Relaxed point defects in ScNbGe2 (Pmn21)

Each is one defect in a periodic cell, named by the atoms that it adds and removes. Nearby atoms may have rearranged, and its site needn't be the most stable one. Unless it was free, the lattice is the bulk crystal's, which may come from another functional.

One Sc vacancy (Ge24Nb12Sc11), relaxed in r2SCAN+rVV10:
47
Lattice="3.7676 -7.0359 5.2576 7.5352 -14.0718 0 7.5352 7.0359 0" pbc="T T T"
Sc 15.089 -7.562 0.647
Sc 3.763 -0.501 0.648
Sc 7.506 -0.519 0.644
Sc 11.292 -7.528 0.651
Sc 11.304 -0.492 0.656
Ge 9.419 -12.561 0.78
Ge 5.735 -5.598 0.759
Ge 9.332 -5.585 0.762
Ge 13.19 -5.537 0.79
Ge 5.639 1.526 0.785
Ge 9.403 1.503 0.785
Ge 5.756 -9.034 1.686
Ge 9.296 -9.017 1.685
Ge 13.177 -9.119 1.78
Ge 1.934 -2.094 1.814
Ge 5.586 -2.077 1.818
Ge 9.426 -2.079 1.779
Nb 7.534 -11.015 1.949
Nb 11.268 -10.964 1.92
Nb 3.767 -3.968 1.906
Nb 7.519 -3.907 1.914
Nb 11.322 -3.936 1.909
Nb 7.535 3.091 1.942
Sc 9.413 -13.516 3.287
Sc 13.171 -13.515 3.287
Sc 5.658 -6.493 3.27
Sc 9.403 -6.489 3.268
Sc 13.181 -6.489 3.289
Sc 9.411 0.544 3.289
Ge 7.527 -8.514 3.393
Ge 11.265 -8.504 3.377
Ge 15.074 -8.493 3.416
Ge 7.518 -1.453 3.41
Ge 11.33 -1.478 3.379
Ge 11.293 -15.463 3.694
Ge 11.301 -18.987 4.395
Ge 7.546 -11.935 4.441
Ge 11.296 -11.911 4.402
Ge 15.039 -11.935 4.438
Ge 7.536 -4.892 4.386
Ge 11.288 -4.899 4.39
Nb 9.413 -17.138 4.539
Nb 13.183 -17.128 4.537
Nb 9.412 -3.023 4.549
Nb 5.643 -10.079 4.55
Nb 9.408 -10.056 4.56
Nb 13.18 -10.044 4.556

One Nb vacancy (Ge24Nb11Sc12), relaxed in r2SCAN+rVV10:
47
Lattice="3.7676 -7.0359 5.2576 7.5352 -14.0718 0 7.5352 7.0359 0" pbc="T T T"
Sc 15.083 -7.583 0.622
Sc 7.543 -0.526 0.634
Sc 7.515 -7.584 0.667
Sc 11.281 -7.586 0.662
Sc 11.327 -0.554 0.651
Sc 3.76 -0.497 0.661
Ge 9.364 -12.487 0.805
Ge 5.619 -5.551 0.785
Ge 9.393 -5.584 0.798
Ge 13.226 -5.477 0.791
Ge 5.673 1.484 0.787
Ge 9.46 1.493 0.767
Ge 9.335 -9.319 1.848
Ge 13.201 -9.147 1.771
Ge 1.895 -2.11 1.787
Ge 5.642 -2.101 1.786
Ge 9.404 -2.112 1.773
Nb 11.339 -11.017 1.942
Ge 5.73 -9.332 1.851
Nb 3.769 -3.984 1.92
Nb 11.261 -3.988 1.921
Nb 7.522 -3.979 1.951
Nb 7.55 3.052 1.955
Sc 9.42 -13.552 3.294
Sc 13.166 -13.552 3.29
Sc 5.654 -6.49 3.3
Sc 9.41 -6.505 3.297
Sc 13.179 -6.514 3.285
Sc 9.434 0.54 3.285
Ge 11.295 -15.562 3.428
Ge 7.533 -8.522 3.444
Ge 11.277 -8.519 3.37
Ge 15.053 -8.512 3.398
Ge 7.547 -1.468 3.407
Ge 11.33 -1.473 3.356
Ge 7.532 -11.836 4.24
Ge 11.302 -18.94 4.408
Ge 11.292 -11.961 4.418
Ge 15.067 -11.997 4.44
Ge 7.53 -4.923 4.447
Ge 11.309 -4.916 4.4
Nb 9.38 -17.124 4.538
Nb 13.208 -17.106 4.538
Nb 5.629 -10.084 4.591
Nb 9.438 -10.09 4.598
Nb 13.188 -10.103 4.556
Nb 9.422 -3.047 4.55

One Ge vacancy (Ge23Nb12Sc12), relaxed in r2SCAN+rVV10:
47
Lattice="3.7676 -7.0359 5.2576 7.5352 -14.0718 0 7.5352 7.0359 0" pbc="T T T"
Sc 3.768 -0.59 0.572
Sc 11.258 -7.601 0.675
Sc 15.076 -7.567 0.658
Sc 7.525 -7.548 0.66
Sc 11.331 -0.567 0.676
Sc 7.524 -0.517 0.66
Ge 9.424 -12.615 0.787
Ge 13.167 -5.585 0.785
Ge 5.636 -5.543 0.77
Ge 9.418 -5.543 0.782
Ge 5.629 1.483 0.788
Ge 9.441 1.479 0.772
Ge 13.188 -9.152 1.785
Ge 1.883 -2.123 1.8
Ge 5.649 -2.119 1.795
Ge 9.407 -2.115 1.782
Nb 7.525 -11.048 1.886
Nb 11.269 -10.984 1.903
Ge 9.289 -9.104 1.948
Nb 3.765 -3.983 1.934
Nb 7.531 -3.99 1.931
Nb 11.321 -3.954 1.916
Nb 7.529 3.048 1.933
Ge 5.764 -9.106 1.952
Sc 9.413 -13.548 3.297
Sc 13.17 -13.538 3.295
Sc 5.598 -6.514 3.284
Sc 9.465 -6.507 3.294
Sc 13.195 -6.513 3.296
Sc 9.406 0.525 3.283
Ge 11.305 -15.577 3.425
Ge 11.305 -8.512 3.416
Ge 15.082 -8.519 3.424
Ge 7.514 -1.489 3.425
Ge 11.283 -1.491 3.42
Ge 11.291 -18.978 4.412
Ge 7.534 -11.864 4.377
Ge 11.283 -11.921 4.401
Ge 15.07 -11.948 4.411
Ge 7.52 -4.982 4.387
Ge 11.316 -4.89 4.41
Nb 9.418 -17.113 4.635
Nb 13.196 -17.131 4.629
Nb 5.625 -10.069 4.559
Nb 9.431 -10.058 4.555
Nb 13.194 -10.081 4.554
Nb 9.382 -3.07 4.557
